Relaxed structures: Ti3Ta3Si4

One point defect at a time was put into Ti3Ta3Si4: Ti vacancy (site 1 of 2); Ti vacancy (site 2 of 2); Ti-on-Ta antisite (6-fold site). The perfect cell has 30 atoms. Its lattice was held, and the atoms relaxed.

Ti3Ta3Si4 (C2), relaxed in r2SCAN+rVV10:
{"group": "C2", "cell": {"a": 9.399, "b": 9.446, "c": 3.427, "beta": 90.0}, "sites": [["Si", "2b", 0, 0.5507, 0.5], ["Si", "2b", 0, 0.8006, 0.5], ["Si", "4c", 0.1276, 0.1705, 0.4999], ["Ta", "2a", 0, 0.3462, 0], ["Ta", "4c", 0.2495, 0.4227, 0.5], ["Ti", "2a", 0, 0.0015, 0], ["Ti", "4c", 0.1722, 0.6729, 0]]}

A neutral Ti vacancy (site 1 of 2) in Ti3Ta3Si4 (C2), 30-atom cell, relaxed in r2SCAN:
{"group": "C2", "cell": {"a": 11.658, "b": 9.458, "c": 10.022, "beta": 123.79}, "sites": [["Si", "2b", 0, 0.0496, 0.5], ["Si", "2b", 0, 0.301, 0.5], ["Si", "4c", 0.0426, 0.669, 0.4163], ["Si", "4c", 0.1148, 0.1669, 0.241], ["Si", "4c", 0.1477, 0.8105, 0.1487], ["Si", "4c", 0.1672, 0.5556, 0.1688], ["Si", "4c", 0.1984, 0.1659, 0.0739], ["Ta", "2a", 0, 0.3549, 0], ["Ta", "4c", 0.08, 0.921, 0.3328], ["Ta", "4c", 0.084, 0.4217, 0.3328], ["Ta", "4c", 0.1684, 0.8443, 0.6686], ["Ta", "4c", 0.2498, 0.9203, 0.9967], ["Ti", "4c", 0.0608, 0.6708, 0.883], ["Ti", "4c", 0.112, 0.1737, 0.7789], ["Ti", "4c", 0.1717, 0.4992, 0.6712], ["Ti", "4c", 0.2239, 0.1742, 0.5492]]}

A neutral Ti vacancy (site 1 of 2) in Ti3Ta3Si4 (C2), 30-atom cell, relaxed in PBEsol (doubtful: it relaxed to a cell whose proportions differ from the given one's by over 8%):
{"group": "C2", "cell": {"a": 11.595, "b": 9.437, "c": 9.986, "beta": 124.15}, "sites": [["Si", "2b", 0, 0.0495, 0.5], ["Si", "2b", 0, 0.3017, 0.5], ["Si", "4c", 0.0428, 0.6684, 0.4161], ["Si", "4c", 0.1135, 0.1657, 0.2404], ["Si", "4c", 0.1448, 0.8129, 0.1457], ["Si", "4c", 0.1673, 0.5561, 0.1692], ["Si", "4c", 0.1973, 0.1648, 0.0726], ["Ta", "2a", 0, 0.3551, 0], ["Ta", "4c", 0.0802, 0.9207, 0.3336], ["Ta", "4c", 0.0839, 0.4214, 0.3327], ["Ta", "4c", 0.1688, 0.8439, 0.6687], ["Ta", "4c", 0.25, 0.4201, 0.0037], ["Ti", "4c", 0.0613, 0.6703, 0.8829], ["Ti", "4c", 0.1124, 0.1746, 0.7788], ["Ti", "4c", 0.1721, 0.499, 0.6714], ["Ti", "4c", 0.2239, 0.1747, 0.5492]]}

A neutral Ti vacancy (site 2 of 2) in Ti3Ta3Si4 (C2), 30-atom cell, relaxed in r2SCAN:
29
Lattice="3.4381 4.7069 -4.729 -3.4381 -4.7069 -4.729 -6.8762 4.7069 -4.729" pbc="T T T"
Si -5.148 3.529 -12.575
Ta -6.869 4.711 -10.944
Ta -3.445 4.692 -10.86
Ta -5.191 2.341 -10.204
Ta -1.716 2.349 -10.197
Ta -8.572 2.353 -10.212
Ta -5.141 7.039 -10.172
Ti -3.44 0.023 -9.444
Ti 0.009 0.015 -9.41
Si -5.241 4.66 -8.965
Si -1.703 4.693 -8.97
Si -5.165 -1.161 -7.845
Si -1.72 -1.192 -7.849
Si -1.723 1.211 -7.844
Si -8.417 1.304 -7.84
Si -5.314 1.283 -7.836
Ti -3.476 3.066 -7.827
Ti 0.039 3.058 -7.821
Ti -3.446 6.307 -7.827
Si -5.232 4.677 -6.626
Si -1.708 4.694 -6.623
Ta -3.438 0.017 -6.184
Ta -1.723 2.337 -5.453
Ta -5.18 2.326 -5.449
Ti -3.446 4.689 -4.766
Si -1.649 -0.05 -4.245
Ti -3.421 1.619 -3.094
Ti -0.014 1.67 -3.1
Si -1.652 -0.038 -1.891

A neutral Ti vacancy (site 2 of 2) in Ti3Ta3Si4 (C2), 30-atom cell, relaxed in PBEsol (doubtful: it relaxed to a cell whose proportions differ from the given one's by over 8%):
29
Lattice="3.4018 4.6945 -4.7184 -3.4018 -4.6945 -4.7184 -6.8037 4.6945 -4.7184" pbc="T T T"
Si -5.092 3.515 -12.549
Ta -3.411 4.674 -10.828
Ta -8.484 2.344 -10.196
Ta -5.135 2.334 -10.187
Ta -1.697 2.343 -10.177
Ta -5.088 7.017 -10.146
Ti -3.404 0.025 -9.426
Ti 0.012 0.022 -9.38
Si -5.204 4.639 -8.942
Si -1.683 4.677 -8.947
Si -5.112 -1.156 -7.829
Si -1.702 -1.191 -7.834
Si -1.708 1.216 -7.83
Si -8.301 1.323 -7.825
Si -5.282 1.299 -7.82
Ti 0.042 3.05 -7.802
Ti -3.445 3.059 -7.807
Ti -3.413 6.287 -7.809
Si -5.193 4.655 -6.608
Si -1.689 4.678 -6.604
Ta -3.402 0.019 -6.168
Ta 0.009 0.012 -6.212
Ta -5.124 2.319 -5.433
Ta -1.703 2.329 -5.441
Ti -3.411 4.672 -4.762
Si -1.617 -0.06 -4.236
Ti -3.38 1.61 -3.086
Ti -0.014 1.672 -3.093
Si -1.62 -0.046 -1.881

A neutral Ti-on-Ta antisite (6-fold site) in Ti3Ta3Si4 (C2), 30-atom cell, relaxed in r2SCAN:
30
Lattice="3.4381 4.7069 -4.729 -3.4381 -4.7069 -4.729 -6.8762 4.7069 -4.729" pbc="T T T"
Si -5.177 3.51 -12.562
Ta -3.443 4.708 -10.909
Ta -8.589 2.356 -10.187
Ta -5.161 2.356 -10.189
Ta -1.721 2.358 -10.188
Ti -6.879 0.001 -9.44
Ti -3.435 -0.001 -9.44
Si -5.187 4.705 -8.996
Si -1.719 4.707 -8.978
Si -5.159 -1.198 -7.844
Si -1.697 -1.194 -7.833
Si -8.617 1.194 -7.833
Si -5.155 1.199 -7.844
Si -1.699 1.197 -7.833
Ti -6.879 3.078 -7.819
Ti -3.438 3.086 -7.826
Ti 0.003 3.096 -7.821
Ti -3.441 6.317 -7.821
Si -5.155 4.705 -6.623
Si -1.719 4.707 -6.613
Ta -3.433 -0.001 -6.18
Ti 0 0 -6.197
Ta -5.155 2.349 -5.459
Ta -1.716 2.351 -5.46
Ta 1.713 2.351 -5.458
Si -1.689 0.002 -4.267
Ti -3.438 1.621 -3.097
Ti 0.002 1.629 -3.09
Si -1.721 0.001 -1.894
Ti 0 0 -0.001

A neutral Ti-on-Ta antisite (6-fold site) in Ti3Ta3Si4 (C2), 30-atom cell, relaxed in PBEsol (doubtful: it relaxed to a cell whose proportions differ from the given one's by over 8%):
30
Lattice="3.4018 4.6945 -4.7184 -3.4018 -4.6945 -4.7184 -6.8037 4.6945 -4.7184" pbc="T T T"
Si -5.126 3.495 -12.535
Ta -3.408 4.695 -10.886
Ta -5.107 2.35 -10.167
Ta -8.498 2.35 -10.165
Ta -1.703 2.353 -10.166
Ti -6.808 0.001 -9.418
Ti -3.398 -0.001 -9.418
Si -5.137 4.692 -8.978
Si -1.701 4.694 -8.959
Si -5.104 -1.2 -7.829
Si -1.676 -1.195 -7.817
Si -8.529 1.195 -7.817
Si -5.101 1.2 -7.829
Si -1.678 1.199 -7.817
Ti -6.807 3.069 -7.799
Ti -3.402 3.079 -7.808
Ti 0.004 3.091 -7.804
Ti -3.405 6.298 -7.804
Si -5.101 4.693 -6.604
Si -1.701 4.694 -6.592
Ta -3.395 -0.001 -6.167
Ti 0 0 -6.184
Ta -5.101 2.342 -5.448
Ta -1.697 2.345 -5.449
Ta 1.694 2.344 -5.447
Si -1.667 0.002 -4.26
Ti -3.402 1.616 -3.09
Ti 0.003 1.626 -3.081
Si -1.703 0.002 -1.885
Ti 0 0 -0.002

A neutral Ti-on-Ta antisite (6-fold site) in Ti3Ta3Si4 (C2), 30-atom cell, relaxed in r2SCAN+rVV10:
30
Lattice="3.4275 4.6995 -4.7229 -3.4275 -4.6995 -4.7229 -6.8549 4.6995 -4.7229" pbc="T T T"
Si -5.162 3.504 -12.546
Ta -3.433 4.7 -10.895
Ta -8.562 2.353 -10.174
Ta -5.145 2.352 -10.176
Ta -1.716 2.355 -10.175
Ti -6.858 0.001 -9.428
Ti -3.424 -0.001 -9.428
Si -5.172 4.697 -8.984
Si -1.714 4.7 -8.966
Si -5.143 -1.197 -7.834
Si -1.692 -1.192 -7.823
Si -8.591 1.192 -7.823
Si -5.139 1.197 -7.834
Si -1.693 1.195 -7.823
Ti -6.857 3.072 -7.808
Ti -3.427 3.081 -7.816
Ti 0.003 3.092 -7.812
Ti -3.43 6.307 -7.812
Si -5.139 4.698 -6.615
Si -1.714 4.7 -6.604
Ta -3.422 -0.001 -6.172
Ti 0 0 -6.189
Ta -5.139 2.345 -5.452
Ta -1.71 2.348 -5.453
Ta 1.707 2.347 -5.451
Si -1.683 0.002 -4.262
Ti -3.428 1.619 -3.094
Ti 0.002 1.627 -3.085
Si -1.716 0.002 -1.892
Ti 0 0 -0.001
